Relaxed structures from a DFT study of these cases:
- the etch reaction NiCl2(s) + PMe3(g) → NiCl2(PMe3)(g) of bulk NiCl2 (R-3m)
- the added Ni atom (originally bonded to 4 Cl) carrying 1 PMe3 on NiCl2(10-14) with one added NiCl2 unit
- the reaction Ni* + PMe3(g) → Ni(PMe3)* at the added Ni atom (originally bonded to 4 Cl) on NiCl2(10-14) with one added NiCl2 unit
- the reaction Ni(PMe3)* + 2 Cl* → NiCl2(PMe3)(g) at the added Ni atom (originally bonded to 4 Cl) on NiCl2(10-14) with one added NiCl2 unit
- the reaction Ni* + 2 Cl* → NiCl2(g) at the added Ni atom (originally bonded to 4 Cl) on NiCl2(10-14) with one added NiCl2 unit
- the reaction Ni* + 2 Cl* + PMe3(g) → NiCl2(PMe3)(g) at the added Ni atom (originally bonded to 4 Cl) on NiCl2(10-14) with one added NiCl2 unit

They can include metastable forms and reference structures, such as a clean host or a free molecule. Learned potentials proposed many of the starting structures, and made any amorphous part.

A slab (C3Cl50H9Ni25P, net moment 50 μB), relaxed in r2SCAN+rVV10 with the first 18 atoms held:
88
Lattice="12.4831 0 0 -4.6805 11.5724 0 0 0 30" pbc="T T F"
Cl 9.55 1.821 6
Cl 6.689 3.749 6
Cl 3.828 5.678 6
Cl 0.968 7.607 6
Cl -1.893 9.536 6
Cl 7.73 11.464 6
Cl 4.924 1.132 6.312
Cl 2.064 3.06 6.312
Cl -0.797 4.989 6.312
Cl 8.825 6.918 6.312
Cl 5.965 8.847 6.312
Cl 3.104 10.775 6.312
Ni 7.295 1.563 6.384
Ni 4.435 3.492 6.384
Ni 1.574 5.42 6.384
Ni -1.287 7.349 6.384
Ni 8.336 9.278 6.384
Ni 5.475 11.207 6.384
Cl 2.523 0.643 8.737
Ni 4.871 1.051 8.71
Cl 7.228 1.463 8.703
Ni 2 2.972 8.714
Cl 4.365 3.386 8.701
Ni -0.867 4.895 8.734
Cl 1.495 5.309 8.7
Ni 8.764 6.818 8.734
Cl -1.363 7.235 8.703
Cl 3.552 8.367 8.738
Ni 5.906 8.755 8.714
Cl 8.262 9.163 8.7
Cl 0.697 10.291 8.732
Ni 3.049 10.697 8.71
Cl 5.404 11.103 8.701
Cl -0.355 2.572 8.764
Cl 9.271 4.493 8.803
Cl 6.418 6.421 8.764
Cl 0.141 0.156 11.129
Ni 2.48 0.575 11.121
Cl 4.828 0.969 11.102
Cl 1.972 2.899 11.094
Cl -0.89 4.835 11.129
Cl 3.993 5.976 11.13
Cl 8.718 6.774 11.129
Cl 1.142 7.88 11.138
Ni 3.504 8.302 11.121
Cl 5.849 8.702 11.095
Cl -1.706 9.8 11.138
Ni 0.646 10.216 11.108
Cl 2.99 10.625 11.102
Ni -0.383 2.503 11.158
Ni 9.232 4.435 11.226
Ni 6.365 6.369 11.158
Cl 9.749 2.111 11.294
Cl 6.883 4.043 11.294
Ni 0.06 0.023 13.436
Ni 3.9 5.851 13.437
Ni 1.061 7.756 13.448
Ni -1.79 9.678 13.447
Cl 2.436 0.456 13.546
Cl -0.329 2.388 13.548
Cl 6.238 6.377 13.547
Cl 3.41 8.217 13.546
Cl 0.583 10.123 13.531
Cl 9.203 4.392 13.619
Ni 9.81 2.014 13.711
Cl 4.464 3.653 13.693
Ni 6.772 4.064 13.711
Cl 5.615 11.293 13.692
Cl 8.455 9.412 13.85
Cl 7.399 1.716 13.895
Cl 1.653 5.582 13.851
Cl -1.182 7.504 13.866
H 4.907 0.761 15.366
H 2.749 10.618 15.398
Cl 10.002 1.992 16.119
Ni 7.824 2.347 16.092
Cl 6.681 4.237 16.119
C 4.944 0.716 16.455
C 2.666 10.645 16.485
H 4.47 1.618 16.844
H 2.028 9.824 16.819
H -0.279 11.405 16.8
H 3.667 10.53 16.901
P 6.672 0.674 16.996
C 6.599 0.602 18.809
H 1.325 11.317 19.134
H 7.607 0.514 19.213
H 6.147 1.516 19.192

A slab (C3Cl50H9Ni25P, net moment 50 μB), relaxed in r2SCAN+rVV10 with the first 18 atoms held:
88
Lattice="12.4831 0 0 -4.6805 11.5724 0 0 0 30" pbc="T T F"
Cl 9.55 1.821 6
Cl 6.689 3.749 6
Cl 3.828 5.678 6
Cl 0.968 7.607 6
Cl -1.893 9.536 6
Cl 7.73 11.464 6
Cl 4.924 1.132 6.312
Cl 2.064 3.06 6.312
Cl -0.797 4.989 6.312
Cl 8.825 6.918 6.312
Cl 5.965 8.847 6.312
Cl 3.104 10.775 6.312
Ni 7.295 1.563 6.384
Ni 4.435 3.492 6.384
Ni 1.574 5.42 6.384
Ni -1.287 7.349 6.384
Ni 8.336 9.278 6.384
Ni 5.475 11.207 6.384
Cl 2.524 0.644 8.739
Ni 4.872 1.052 8.71
Cl 7.229 1.464 8.704
Ni 2.001 2.972 8.713
Cl 4.366 3.387 8.701
Ni -0.867 4.895 8.733
Cl 1.496 5.309 8.7
Ni 8.765 6.818 8.733
Cl -1.363 7.235 8.703
Cl 3.553 8.368 8.739
Ni 5.907 8.755 8.714
Cl 8.263 9.163 8.7
Cl 0.698 10.291 8.735
Ni 3.05 10.697 8.71
Cl 5.405 11.104 8.702
Cl -0.355 2.571 8.764
Cl 9.271 4.493 8.803
Cl 6.419 6.421 8.766
Cl 0.141 0.157 11.131
Ni 2.482 0.576 11.122
Cl 4.83 0.971 11.103
Cl 1.974 2.9 11.095
Cl -0.89 4.834 11.128
Cl 3.994 5.976 11.132
Cl 8.718 6.773 11.129
Cl 1.144 7.881 11.14
Ni 3.506 8.302 11.123
Cl 5.85 8.703 11.095
Cl -1.704 9.801 11.14
Ni 0.647 10.217 11.109
Cl 2.991 10.626 11.103
Ni -0.382 2.503 11.156
Ni 9.232 4.434 11.224
Ni 6.366 6.37 11.159
Cl 9.75 2.109 11.293
Cl 6.882 4.043 11.296
Ni 0.063 0.024 13.438
Ni 3.902 5.853 13.44
Ni -1.79 9.679 13.449
Cl 2.44 0.459 13.547
Cl -0.325 2.39 13.545
Cl 6.24 6.38 13.548
Ni 1.062 7.757 13.45
Cl 3.412 8.219 13.547
Cl 0.583 10.123 13.534
Cl 9.205 4.391 13.616
Ni 9.813 2.015 13.709
Cl 4.465 3.657 13.702
Ni 6.773 4.064 13.712
Cl 5.617 11.297 13.698
Cl 7.401 1.716 13.894
Cl 1.655 5.583 13.855
Cl -1.18 7.504 13.863
Cl 8.456 9.413 13.855
H 4.897 0.737 15.427
H 2.73 10.608 15.393
Cl 10.012 2.002 16.116
Ni 7.83 2.348 16.087
Cl 6.691 4.239 16.12
C 4.963 0.698 16.515
C 2.692 10.641 16.482
H 2.076 9.817 16.848
H 4.496 1.6 16.911
H 3.711 10.537 16.856
H -0.247 11.387 16.879
P 6.705 0.668 17.008
C 6.688 0.6 18.823
H 7.71 0.5 19.191
H 6.263 1.522 19.219
H 1.416 11.324 19.174

A slab (C3Cl50H9Ni25P, net moment 48 μB), relaxed in r2SCAN+rVV10 with the first 18 atoms held:
88
Lattice="12.4831 0 0 -4.6805 11.5724 0 0 0 30" pbc="T T F"
Cl 9.55 1.821 6
Cl 6.689 3.749 6
Cl 3.828 5.678 6
Cl 0.968 7.607 6
Cl -1.893 9.536 6
Cl 7.73 11.464 6
Cl 4.924 1.132 6.312
Cl 2.064 3.06 6.312
Cl -0.797 4.989 6.312
Cl 8.825 6.918 6.312
Cl 5.965 8.847 6.312
Cl 3.104 10.775 6.312
Ni 7.295 1.563 6.384
Ni 4.435 3.492 6.384
Ni 1.574 5.42 6.384
Ni -1.287 7.349 6.384
Ni 8.336 9.278 6.384
Ni 5.475 11.207 6.384
Ni 4.86 1.043 8.713
Cl 7.226 1.46 8.7
Ni 1.992 2.964 8.728
Cl 4.354 3.38 8.698
Ni -0.86 4.886 8.728
Cl 1.496 5.304 8.701
Cl 6.412 6.441 8.744
Ni 8.767 6.825 8.713
Cl -1.359 7.233 8.698
Cl 3.561 8.367 8.748
Ni 5.912 8.771 8.715
Cl 8.267 9.175 8.7
Cl 0.705 10.288 8.745
Ni 3.054 10.698 8.715
Cl 5.411 11.11 8.702
Cl 2.499 0.64 8.766
Cl -0.356 2.558 8.795
Cl 9.278 4.486 8.766
Cl 4.832 0.981 11.092
Cl 1.972 2.908 11.119
Cl 6.857 4.053 11.141
Cl -0.904 4.848 11.119
Ni 6.373 6.384 11.129
Cl 8.72 6.776 11.091
Ni 3.521 8.307 11.131
Cl 5.863 8.71 11.107
Cl -1.674 9.805 11.142
Ni 0.669 10.231 11.129
Cl 3.016 10.63 11.107
Ni 2.473 0.576 11.158
Ni -0.387 2.512 11.212
Ni 9.229 4.437 11.157
Cl 4.009 5.968 11.168
Cl 1.169 7.882 11.168
Cl 0.112 0.186 11.337
Cl 9.753 2.102 11.337
Ni 6.766 3.951 13.448
Ni -1.734 9.683 13.448
Cl 2.547 0.483 13.542
Cl 9.115 4.471 13.541
Ni 3.956 5.885 13.483
Ni 1.112 7.803 13.483
Cl -0.37 2.537 13.592
Cl 6.298 6.313 13.55
Cl 3.474 8.238 13.556
Cl 0.63 10.134 13.55
Cl 7.316 1.758 13.722
Cl 8.509 9.371 13.723
Ni 0.214 0.076 13.759
Ni 9.613 2.155 13.759
Cl 4.517 3.698 13.899
Cl 1.709 5.62 13.92
Cl -1.126 7.503 13.899
Cl 5.683 11.514 14.313
H -0.711 4.742 15.549
H 1.805 3.037 15.552
Ni 11.32 1.361 16.025
Cl 0.509 0.038 16.155
Cl 9.466 2.415 16.155
C 1.663 3.002 16.633
C -0.699 4.597 16.629
H 2.173 2.125 17.024
P -0.105 2.93 17.013
H -1.706 4.74 17.013
H 2.081 3.911 17.071
H -0.016 5.325 17.073
C -0.213 2.774 18.815
H 0.207 1.816 19.119
H 11.223 2.813 19.117
H 0.337 3.584 19.3

A slab (C3Cl50H9Ni25P, net moment 48 μB), relaxed in r2SCAN+rVV10 with the first 18 atoms held:
88
Lattice="12.4831 0 0 -4.6805 11.5724 0 0 0 30" pbc="T T F"
Cl 9.55 1.821 6
Cl 6.689 3.749 6
Cl 3.828 5.678 6
Cl 0.968 7.607 6
Cl -1.893 9.536 6
Cl 7.73 11.464 6
Cl 4.924 1.132 6.312
Cl 2.064 3.06 6.312
Cl -0.797 4.989 6.312
Cl 8.825 6.918 6.312
Cl 5.965 8.847 6.312
Cl 3.104 10.775 6.312
Ni 7.295 1.563 6.384
Ni 4.435 3.492 6.384
Ni 1.574 5.42 6.384
Ni -1.287 7.349 6.384
Ni 8.336 9.278 6.384
Ni 5.475 11.207 6.384
Ni 4.86 1.044 8.713
Cl 7.226 1.462 8.701
Ni 1.992 2.966 8.728
Cl 4.354 3.383 8.699
Ni -0.858 4.889 8.728
Cl 1.498 5.308 8.703
Cl 6.413 6.443 8.744
Ni 8.768 6.827 8.713
Cl -1.359 7.235 8.699
Cl 3.561 8.368 8.75
Ni 5.913 8.773 8.715
Cl 8.268 9.177 8.701
Cl 0.706 10.289 8.745
Ni 3.055 10.7 8.715
Cl 5.412 11.112 8.703
Cl 2.5 0.64 8.767
Cl -0.355 2.56 8.796
Cl 9.278 4.488 8.767
Cl 4.831 0.98 11.091
Cl 1.971 2.91 11.118
Cl 6.855 4.054 11.14
Cl -0.904 4.85 11.119
Ni 6.372 6.385 11.128
Cl 8.718 6.776 11.092
Ni 3.521 8.309 11.132
Cl 5.865 8.711 11.107
Cl -1.675 9.804 11.143
Ni 0.668 10.231 11.128
Cl 3.014 10.632 11.106
Ni 2.471 0.577 11.157
Ni -0.388 2.512 11.211
Ni 9.229 4.436 11.157
Cl 4.01 5.968 11.167
Cl 1.168 7.883 11.167
Cl 0.113 0.184 11.338
Cl 9.752 2.103 11.337
Ni 6.764 3.951 13.448
Cl 2.55 0.486 13.539
Cl 9.113 4.472 13.541
Ni 3.955 5.887 13.481
Cl 6.298 6.312 13.549
Ni 1.112 7.801 13.481
Ni -1.733 9.685 13.451
Cl 0.629 10.135 13.549
Cl -0.37 2.535 13.59
Cl 3.475 8.24 13.556
Cl 7.31 1.758 13.719
Cl 8.513 9.378 13.736
Ni 0.213 0.083 13.763
Ni 9.608 2.152 13.76
Cl 4.516 3.699 13.895
Cl 1.71 5.618 13.921
Cl -1.128 7.504 13.897
Cl 5.68 11.514 14.32
H -0.719 4.74 15.494
H 1.8 3.031 15.576
Ni 11.309 1.374 16.03
Cl 0.51 0.064 16.154
Cl 9.448 2.414 16.161
C -0.724 4.619 16.577
C 1.641 3.028 16.655
H -1.737 4.768 16.941
P -0.134 2.962 17.007
H -0.05 5.358 17.016
H 2.145 2.164 17.081
H 2.049 3.95 17.073
C -0.274 2.847 18.81
H 0.128 1.891 19.144
H 11.159 2.908 19.093
H 0.279 3.662 19.283

A slab (C3Cl50H9Ni25P, net moment 48 μB), relaxed in r2SCAN+rVV10 with the first 18 atoms held:
88
Lattice="12.4831 0 0 -4.6805 11.5724 0 0 0 30" pbc="T T F"
Cl 9.55 1.821 6
Cl 6.689 3.749 6
Cl 3.828 5.678 6
Cl 0.968 7.607 6
Cl -1.893 9.536 6
Cl 7.73 11.464 6
Cl 4.924 1.132 6.312
Cl 2.064 3.06 6.312
Cl -0.797 4.989 6.312
Cl 8.825 6.918 6.312
Cl 5.965 8.847 6.312
Cl 3.104 10.775 6.312
Ni 7.295 1.563 6.384
Ni 4.435 3.492 6.384
Ni 1.574 5.42 6.384
Ni -1.287 7.349 6.384
Ni 8.336 9.278 6.384
Ni 5.475 11.207 6.384
Cl 2.522 0.646 8.744
Ni 4.872 1.05 8.711
Cl 7.23 1.462 8.703
Ni 2.005 2.975 8.715
Cl 4.367 3.39 8.701
Ni -0.857 4.903 8.727
Cl 1.502 5.317 8.702
Ni 8.767 6.825 8.721
Cl -1.362 7.243 8.703
Ni 5.909 8.761 8.716
Cl 8.262 9.17 8.701
Cl 0.701 10.288 8.736
Ni 3.052 10.692 8.713
Cl 5.407 11.105 8.704
Cl -0.351 2.577 8.772
Cl 9.277 4.494 8.782
Cl 6.416 6.422 8.767
Cl 3.561 8.357 8.752
Ni 2.484 0.584 11.13
Cl 4.834 0.976 11.097
Cl 1.979 2.914 11.098
Cl -0.89 4.85 11.122
Cl 8.718 6.776 11.111
Ni 3.514 8.3 11.137
Cl 5.866 8.7 11.107
Cl -1.72 9.808 11.149
Ni 0.646 10.211 11.115
Cl 3.002 10.623 11.1
Cl 0.133 0.172 11.152
Ni -0.383 2.517 11.166
Cl 6.865 4.023 11.233
Ni 9.237 4.441 11.179
Cl 4.019 5.958 11.191
Ni 6.375 6.372 11.156
Cl 1.162 7.869 11.159
Cl 9.746 2.12 11.29
Ni 0.088 0.083 13.459
Cl 2.458 0.501 13.539
Ni 3.955 5.888 13.507
Ni 1.087 7.801 13.48
Cl 3.456 8.246 13.55
Ni -1.757 9.715 13.469
Cl 0.593 10.142 13.492
Cl -0.338 2.442 13.552
Ni 6.824 3.986 13.561
Cl 9.155 4.446 13.563
Cl 6.316 6.34 13.578
Ni 9.767 2.093 13.719
Cl 5.639 11.368 13.796
Cl 1.709 5.624 13.909
Cl -1.161 7.529 13.879
Cl 8.475 9.472 13.907
Cl 7.392 1.732 14.011
Cl 4.582 3.716 13.963
H 5.137 9.331 15.802
Ni 8.275 0.803 16.075
Cl 9.797 2.334 16.054
Cl 1.908 11.146 16.421
H 6.913 11.47 16.615
H 3.677 8.977 16.745
C 4.692 9.365 16.797
P 4.663 11.083 17.368
H 5.296 8.769 17.485
C 6.424 11.462 17.588
H 11.232 0.867 18.05
H 6.875 10.69 18.215
H 2.98 10.691 19.032
C 4.012 11.034 19.059
H 8.722 0.463 19.489
H 4.62 10.362 19.668

A slab (C3Cl50H9Ni25P, net moment 50 μB), relaxed in r2SCAN+rVV10 with the first 18 atoms held:
88
Lattice="12.4831 0 0 -4.6805 11.5724 0 0 0 30" pbc="T T F"
Cl 9.55 1.821 6
Cl 6.689 3.749 6
Cl 3.828 5.678 6
Cl 0.968 7.607 6
Cl -1.893 9.536 6
Cl 7.73 11.464 6
Cl 4.924 1.132 6.312
Cl 2.064 3.06 6.312
Cl -0.797 4.989 6.312
Cl 8.825 6.918 6.312
Cl 5.965 8.847 6.312
Cl 3.104 10.775 6.312
Ni 7.295 1.563 6.384
Ni 4.435 3.492 6.384
Ni 1.574 5.42 6.384
Ni -1.287 7.349 6.384
Ni 8.336 9.278 6.384
Ni 5.475 11.207 6.384
Ni 4.863 1.044 8.712
Cl 7.23 1.46 8.702
Ni 1.994 2.967 8.731
Cl 4.355 3.381 8.7
Ni -0.858 4.89 8.733
Cl 1.499 5.308 8.704
Cl 6.413 6.441 8.738
Ni 8.769 6.828 8.713
Cl -1.356 7.237 8.7
Cl 3.559 8.364 8.732
Ni 5.912 8.769 8.71
Cl 8.264 9.176 8.702
Cl 0.705 10.288 8.739
Ni 3.052 10.697 8.708
Cl 5.411 11.105 8.704
Cl 2.504 0.642 8.763
Cl -0.35 2.565 8.801
Cl 9.28 4.492 8.76
Cl 4.833 0.972 11.093
Cl 1.97 2.906 11.126
Cl 6.854 4.046 11.127
Cl -0.905 4.843 11.125
Cl 4.004 5.953 11.136
Ni 6.368 6.373 11.12
Cl 8.711 6.774 11.091
Cl 1.159 7.869 11.136
Ni 3.509 8.289 11.107
Cl 5.852 8.698 11.103
Cl -1.677 9.798 11.127
Ni 0.661 10.219 11.121
Cl 3.011 10.613 11.1
Ni 2.479 0.574 11.156
Ni -0.391 2.505 11.224
Ni 9.226 4.44 11.156
Cl 0.128 0.181 11.292
Cl 9.743 2.113 11.292
Ni 6.762 3.923 13.434
Ni 3.924 5.828 13.449
Ni 1.072 7.752 13.448
Ni -1.757 9.668 13.434
Cl 2.535 0.461 13.543
Cl 9.101 4.45 13.546
Cl 6.272 6.289 13.545
Cl 3.446 8.194 13.529
Cl 0.622 10.101 13.543
Cl -0.42 2.462 13.617
Ni 0.189 0.086 13.71
Cl 7.325 1.726 13.695
Ni 9.632 2.136 13.709
Cl 8.477 9.367 13.697
Cl 4.513 3.654 13.848
Cl -1.165 7.483 13.847
Cl 1.681 5.578 13.858
Cl 5.576 11.361 13.896
H 5.602 8.685 15.395
H 3.095 10.356 15.418
Cl 0.385 0.072 16.116
Ni 10.689 0.425 16.09
Cl 9.545 2.312 16.116
C 5.575 8.721 16.484
C 3.153 10.328 16.506
H 6.6 8.633 16.847
H 4.975 7.889 16.859
H 2.626 9.445 16.875
H 2.677 11.231 16.891
P 4.892 10.312 17.012
C 4.862 10.241 18.826
H 4.294 9.373 19.167
H 5.882 10.173 19.205
H 4.403 11.147 19.219
